Relaxed crystal structures

Li3Pd4Cu2 (P-3m1), relaxed in r2SCAN:
{"group": "P-3m1", "cell": {"a": 4.212, "c": 7.747}, "sites": [["Li", "1a", 0, 0, 0], ["Li", "2d", "1/3", "2/3", 0.4411], ["Pd", "2c", 0, 0, 0.3232], ["Pd", "2d", "1/3", "2/3", 0.1108], ["Cu", "2d", "1/3", "2/3", 0.7746]]}

Ir4Cu2B3 (Amm2), relaxed in r2SCAN:
{"group": "Amm2", "cell": {"a": 2.802, "b": 2.834, "c": 25.49}, "sites": [["Ir", "2a", 0, 0, 0], ["Ir", "2a", 0, 0, 0.4004], ["Ir", "2b", 0.5, 0, 0.1009], ["Ir", "2b", 0.5, 0, 0.7027], ["Cu", "2a", 0, 0, 0.2742], ["Cu", "2b", 0.5, 0, 0.8298], ["B", "2a", 0, 0, 0.1693], ["B", "2a", 0, 0, 0.5613], ["B", "2b", 0.5, 0, 0.9362]]}

Li4Pd3Cu2 (P-1), relaxed in r2SCAN:
{"group": "P-1", "cell": {"a": 4.511, "b": 4.581, "c": 6.771, "alpha": 80.25, "beta": 76.4, "gamma": 60.96}, "sites": [["Li", "2i", 0.2261, 0.9936, 0.3353], ["Li", "2i", 0.327, 0.3474, 0.9988], ["Pd", "1a", 0, 0, 0], ["Pd", "2i", 0.4422, 0.6755, 0.6649], ["Cu", "2i", 0.1072, 0.3354, 0.6622]]}

Li3Cu2Al4 (P-3m1), relaxed in r2SCAN:
{"group": "P-3m1", "cell": {"a": 4.209, "c": 7.896}, "sites": [["Li", "1a", 0, 0, 0], ["Li", "2d", "1/3", "2/3", 0.46], ["Cu", "2d", "1/3", "2/3", 0.7897], ["Al", "2c", 0, 0, 0.3235], ["Al", "2d", "1/3", "2/3", 0.1197]]}

Ho3Cu2Ga4 (P3m1), relaxed in r2SCAN:
{"group": "P3m1", "cell": {"a": 4.264, "c": 22.061}, "sites": [["Ho", "1a", 0, 0, 0], ["Ho", "1a", 0, 0, 0.155], ["Ho", "1a", 0, 0, 0.3308], ["Ho", "1a", 0, 0, 0.4857], ["Ho", "1a", 0, 0, 0.6655], ["Ho", "1a", 0, 0, 0.8211], ["Cu", "1b", "1/3", "2/3", 0.0674], ["Cu", "1b", "1/3", "2/3", 0.3964], ["Cu", "1b", "1/3", "2/3", 0.7368], ["Cu", "1c", "2/3", "1/3", 0.7489], ["Ga", "1b", "1/3", "2/3", 0.2575], ["Ga", "1b", "1/3", "2/3", 0.5875], ["Ga", "1b", "1/3", "2/3", 0.9272], ["Ga", "1c", "2/3", "1/3", 0.0837], ["Ga", "1c", "2/3", "1/3", 0.2279], ["Ga", "1c", "2/3", "1/3", 0.4134], ["Ga", "1c", "2/3", "1/3", 0.5592], ["Ga", "1c", "2/3", "1/3", 0.8969]]}

Ac3Cu2Si4 (C2/m), relaxed in r2SCAN:
{"group": "C2/m", "cell": {"a": 11.691, "b": 4.221, "c": 8.564, "beta": 95.98}, "sites": [["Ac", "2a", 0, 0, 0], ["Ac", "4i", 0.3376, 0, 0.3341], ["Cu", "4i", 0.3898, 0, 0.7196], ["Si", "4i", 0.0588, 0, 0.3869], ["Si", "4i", 0.2817, 0, 0.9396]]}

Th3Cu2Ge4 (C2/m), relaxed in r2SCAN:
{"group": "C2/m", "cell": {"a": 11.071, "b": 4.195, "c": 8.315, "beta": 99.89}, "sites": [["Th", "2a", 0, 0, 0], ["Th", "4i", 0.3355, 0, 0.3317], ["Cu", "4i", 0.3916, 0, 0.7184], ["Ge", "4i", 0.0638, 0, 0.3881], ["Ge", "4i", 0.2837, 0, 0.9377]]}

La3ZnGaGe4 (Cm), relaxed in r2SCAN:
{"group": "Cm", "cell": {"a": 11.569, "b": 4.271, "c": 8.586, "beta": 97.15}, "sites": [["La", "2a", 0, 0, 0], ["La", "2a", 0.333, 0, 0.3303], ["La", "2a", 0.6661, 0, 0.6644], ["Zn", "2a", 0.3713, 0, 0.6995], ["Ga", "2a", 0.6359, 0, 0.3001], ["Ge", "2a", 0.0399, 0, 0.3702], ["Ge", "2a", 0.9548, 0, 0.6274], ["Ge", "2a", 0.2951, 0, 0.9541], ["Ge", "2a", 0.7002, 0, 0.0332]]}

Li4Cu2Ag3 (P-1), relaxed in r2SCAN:
{"group": "P-1", "cell": {"a": 4.741, "b": 4.721, "c": 6.924, "alpha": 80.21, "beta": 76.78, "gamma": 60.49}, "sites": [["Li", "2i", 0.2197, 0.9953, 0.337], ["Li", "2i", 0.3205, 0.3479, 0.9986], ["Ag", "1a", 0, 0, 0], ["Ag", "2i", 0.4504, 0.675, 0.6657], ["Cu", "2i", 0.1053, 0.3451, 0.66]]}
